Relaxed structures: Hf4BN3

In Hf4BN3, every Hf atom was replaced by Ti, Zr or Sn. Each began in the structure of Hf4BN3, and the atoms and the lattice relaxed within its symmetry.

Hf4BN3 (Pm-3m), relaxed in AM05 (VASP):
{"group": "Pm-3m", "cell": {"a": 4.551}, "sites": [["B", "1b", 0.5, 0.5, 0.5], ["Hf", "1a", 0, 0, 0], ["Hf", "3c", 0, 0.5, 0.5], ["N", "3d", 0, 0, 0.5]]}

Hf4BN3 (Pm-3m), relaxed in r2SCAN+SOC (our DFT code):
{"group": "Pm-3m", "cell": {"a": 4.588}, "sites": [["B", "1b", 0.5, 0.5, 0.5], ["Hf", "1a", 0, 0, 0], ["Hf", "3c", 0, 0.5, 0.5], ["N", "3d", 0, 0, 0.5]]}

Hf4BN3 (Pm-3m), relaxed in mBEEF (VASP):
{"group": "Pm-3m", "cell": {"a": 4.554}, "sites": [["B", "1b", 0.5, 0.5, 0.5], ["Hf", "1a", 0, 0, 0], ["Hf", "3c", 0, 0.5, 0.5], ["N", "3d", 0, 0, 0.5]]}

Hf4BN3 (Pm-3m), relaxed in HSE06 (our DFT code):
{"group": "Pm-3m", "cell": {"a": 4.591}, "sites": [["B", "1b", 0.5, 0.5, 0.5], ["Hf", "1a", 0, 0, 0], ["Hf", "3c", 0, 0.5, 0.5], ["N", "3d", 0, 0, 0.5]]}

Ti4BN3 (Pm-3m), relaxed in r2SCAN+SOC (our DFT code):
{"group": "Pm-3m", "cell": {"a": 4.289}, "sites": [["B", "1b", 0.5, 0.5, 0.5], ["N", "3d", 0, 0, 0.5], ["Ti", "1a", 0, 0, 0], ["Ti", "3c", 0, 0.5, 0.5]]}

Ti4BN3 (Pm-3m), relaxed in mBEEF (VASP):
{"group": "Pm-3m", "cell": {"a": 4.285}, "sites": [["B", "1b", 0.5, 0.5, 0.5], ["N", "3d", 0, 0, 0.5], ["Ti", "1a", 0, 0, 0], ["Ti", "3c", 0, 0.5, 0.5]]}

Ti4BN3 (Pm-3m), relaxed in HSE06 (our DFT code):
{"group": "Pm-3m", "cell": {"a": 4.266}, "sites": [["B", "1b", 0.5, 0.5, 0.5], ["N", "3d", 0, 0, 0.5], ["Ti", "1a", 0, 0, 0], ["Ti", "3c", 0, 0.5, 0.5]]}

Zr4BN3 (Pm-3m), relaxed in mBEEF (VASP):
{"group": "Pm-3m", "cell": {"a": 4.641}, "sites": [["B", "1b", 0.5, 0.5, 0.5], ["N", "3d", 0, 0, 0.5], ["Zr", "1a", 0, 0, 0], ["Zr", "3c", 0, 0.5, 0.5]]}

Sn4BN3 (Pm-3m), unstable to distortion according to a learned potential, relaxed in PBEsol (our DFT code):
{"group": "Pm-3m", "cell": {"a": 4.797}, "sites": [["B", "1b", 0.5, 0.5, 0.5], ["N", "3d", 0, 0, 0.5], ["Sn", "1a", 0, 0, 0], ["Sn", "3c", 0, 0.5, 0.5]]}

Sn4BN3 (Pm-3m), unstable to distortion according to a learned potential, relaxed in AM05 (VASP):
{"group": "Pm-3m", "cell": {"a": 4.787}, "sites": [["B", "1b", 0.5, 0.5, 0.5], ["N", "3d", 0, 0, 0.5], ["Sn", "1a", 0, 0, 0], ["Sn", "3c", 0, 0.5, 0.5]]}

Sn4BN3 (Pm-3m), unstable to distortion according to a learned potential, relaxed in r2SCAN+SOC (our DFT code):
{"group": "Pm-3m", "cell": {"a": 4.809}, "sites": [["B", "1b", 0.5, 0.5, 0.5], ["N", "3d", 0, 0, 0.5], ["Sn", "1a", 0, 0, 0], ["Sn", "3c", 0, 0.5, 0.5]]}

Sn4BN3 (Pm-3m), unstable to distortion according to a learned potential, relaxed in mBEEF (VASP):
{"group": "Pm-3m", "cell": {"a": 4.803}, "sites": [["B", "1b", 0.5, 0.5, 0.5], ["N", "3d", 0, 0, 0.5], ["Sn", "1a", 0, 0, 0], ["Sn", "3c", 0, 0.5, 0.5]]}

Sn4BN3 (Pm-3m), unstable to distortion according to a learned potential, relaxed in HSE06 (our DFT code):
{"group": "Pm-3m", "cell": {"a": 4.79}, "sites": [["B", "1b", 0.5, 0.5, 0.5], ["N", "3d", 0, 0, 0.5], ["Sn", "1a", 0, 0, 0], ["Sn", "3c", 0, 0.5, 0.5]]}

Ti4BN3 (Pm-3m), held on the lattice of Hf4BN3, relaxed in r2SCAN (our DFT code):
{"group": "Pm-3m", "cell": {"a": 4.591}, "sites": [["B", "1b", 0.5, 0.5, 0.5], ["N", "3d", 0, 0, 0.5], ["Ti", "1a", 0, 0, 0], ["Ti", "3c", 0, 0.5, 0.5]]}

Ti4BN3 (Pm-3m), held on the lattice of Hf4BN3, relaxed in r2SCAN+SOC (our DFT code):
{"group": "Pm-3m", "cell": {"a": 4.588}, "sites": [["B", "1b", 0.5, 0.5, 0.5], ["N", "3d", 0, 0, 0.5], ["Ti", "1a", 0, 0, 0], ["Ti", "3c", 0, 0.5, 0.5]]}

Ti4BN3 (Pm-3m), held on the lattice of Hf4BN3, relaxed in mBEEF (VASP):
{"group": "Pm-3m", "cell": {"a": 4.554}, "sites": [["B", "1b", 0.5, 0.5, 0.5], ["N", "3d", 0, 0, 0.5], ["Ti", "1a", 0, 0, 0], ["Ti", "3c", 0, 0.5, 0.5]]}

Ti4BN3 (Pm-3m), held on the lattice of Hf4BN3, relaxed in HSE06 (our DFT code):
{"group": "Pm-3m", "cell": {"a": 4.591}, "sites": [["B", "1b", 0.5, 0.5, 0.5], ["N", "3d", 0, 0, 0.5], ["Ti", "1a", 0, 0, 0], ["Ti", "3c", 0, 0.5, 0.5]]}
